Relaxed point defects in FeSi (Pm-3m)

Each is one defect in a periodic cell, named by the atoms that it adds and removes. Nearby atoms may have rearranged, and its site needn't be the most stable one. Unless it was free, the lattice is the bulk crystal's, which may come from another functional.

Sb in place of one Fe atom (Fe31SbSi32, net moment 3.1 μB), relaxed in r2SCAN:
64
Lattice="5.4538 -5.4538 -5.4538 5.4538 5.4538 -5.4538 5.4538 5.4538 5.4538" pbc="T T T"
Fe 8.18 2.724 -8.179
Fe 10.912 2.747 -8.152
Si 6.808 -1.354 -6.802
Si 9.566 1.349 -6.813
Si 6.814 1.354 -6.806
Fe 5.46 0.014 -5.452
Fe 8.188 0.008 -5.453
Fe 5.454 2.737 -5.452
Fe 8.199 2.702 -5.453
Fe 10.913 2.725 -5.454
Fe 8.186 5.437 -5.45
Fe 13.646 5.453 -5.452
Si 6.809 -1.354 -4.103
Si 4.106 -1.349 -4.099
Si 9.566 1.349 -4.091
Si 4.102 1.352 -4.098
Si 6.814 1.354 -4.099
Si 9.561 4.104 -4.099
Si 12.261 4.1 -4.098
Si 3.993 -3.971 -3.989
Si 6.938 3.991 -3.99
Fe 2.752 0.003 -2.752
Fe 10.912 2.75 -2.754
Fe 5.443 5.44 -2.788
Fe 5.463 0.008 -2.725
Fe 8.164 0.002 -2.732
Fe 2.731 2.729 -2.728
Fe 5.457 2.712 -2.719
Fe 8.179 2.725 -2.725
Fe 8.202 5.456 -2.699
Fe 10.916 5.462 -2.725
Fe 13.621 5.455 -2.719
Fe 8.184 8.182 -2.723
Fe 10.911 8.163 -2.732
Si 1.485 -1.462 -1.462
Si 1.476 1.475 -1.454
Si 9.447 1.484 -1.463
Si 9.438 9.436 -1.461
Si 6.807 -1.354 -1.353
Si 4.107 -1.35 -1.352
Si 6.809 1.359 -1.352
Si 4.11 4.108 -1.356
Si 6.805 4.11 -1.359
Si 9.56 4.104 -1.352
Si 6.803 6.801 -1.361
Si 9.556 6.805 -1.353
Si 4.102 1.353 -1.349
Sb 0.006 0.005 0.001
Fe 5.47 0.005 0.001
Fe 5.464 2.732 0.001
Fe 8.157 2.743 0.001
Fe 10.892 2.729 0.004
Fe 2.762 2.759 0.001
Fe 5.46 5.458 0.001
Fe 8.18 5.458 0
Fe 8.171 8.169 0.001
Si 4.102 1.354 1.351
Si 6.809 1.359 1.355
Si 4.11 4.109 1.36
Si 6.805 4.111 1.363
Si 6.802 6.8 1.366
Si 1.477 1.476 1.455
Si 9.438 9.436 1.462
Fe 5.441 5.438 2.794

Sb in place of one Si atom (Fe32SbSi31, net moment 1.9 μB), relaxed in r2SCAN:
64
Lattice="5.4538 -5.4538 -5.4538 5.4538 5.4538 -5.4538 5.4538 5.4538 5.4538" pbc="T T T"
Si 6.82 1.366 -6.817
Si 9.538 1.367 -6.81
Fe 5.456 0.009 -5.454
Fe 8.185 0.016 -5.458
Fe 8.184 2.72 -5.454
Fe 5.461 2.722 -5.449
Fe 10.906 2.729 -5.439
Si 6.834 -1.299 -4.076
Si 4.093 1.366 -4.09
Si 6.822 1.365 -4.088
Si 9.547 1.364 -4.089
Si 6.826 4.025 -4.084
Si 9.554 4.083 -4.088
Si 12.275 4.091 -4.09
Fe 5.382 -2.691 -2.692
Fe 5.452 0.016 -2.725
Fe 8.186 0.037 -2.724
Fe 5.456 2.72 -2.726
Fe 8.186 2.711 -2.724
Fe 10.909 2.729 -2.735
Fe 5.416 5.413 -2.693
Fe 8.218 5.381 -2.691
Fe 10.925 5.45 -2.725
Fe 13.629 5.454 -2.726
Si 4.092 -1.362 -1.363
Si 6.825 -1.363 -1.364
Si 4.1 1.367 -1.372
Si 6.821 1.364 -1.363
Si 9.539 1.365 -1.371
Si 4.093 4.092 -1.365
Si 6.822 4.082 -1.356
Si 9.547 4.09 -1.363
Si 12.276 4.098 -1.372
Si 9.546 6.823 -1.364
Si 6.834 6.832 -1.3
Fe 2.765 2.763 -0.074
Fe 2.764 -0.041 -0.041
Fe 5.465 0.001 0
Fe 8.177 0.005 0.005
Fe 5.472 2.729 -0.004
Fe 8.175 2.729 -0.001
Fe 10.869 2.762 -0.041
Fe 5.456 5.455 0.008
Fe 8.185 5.45 0.015
Fe 8.186 8.184 0.037
Sb 1.384 1.383 1.382
Si 4.156 1.378 1.377
Si 6.82 1.367 1.366
Si 9.48 1.37 1.37
Si 4.092 4.091 1.369
Si 6.82 4.091 1.365
Si 9.538 4.098 1.366
Si 6.822 6.82 1.364
Si 9.539 9.538 1.365
Fe 5.493 2.73 2.729
Fe 8.166 2.731 2.73
Fe 5.461 5.459 2.721
Fe 8.184 5.454 2.719
Fe 8.186 8.185 2.71
Fe 2.789 2.786 2.786
Si 6.826 6.824 4.024
Si 4.096 4.094 4.093
Si 6.821 4.084 4.083
Fe 5.425 5.423 5.423
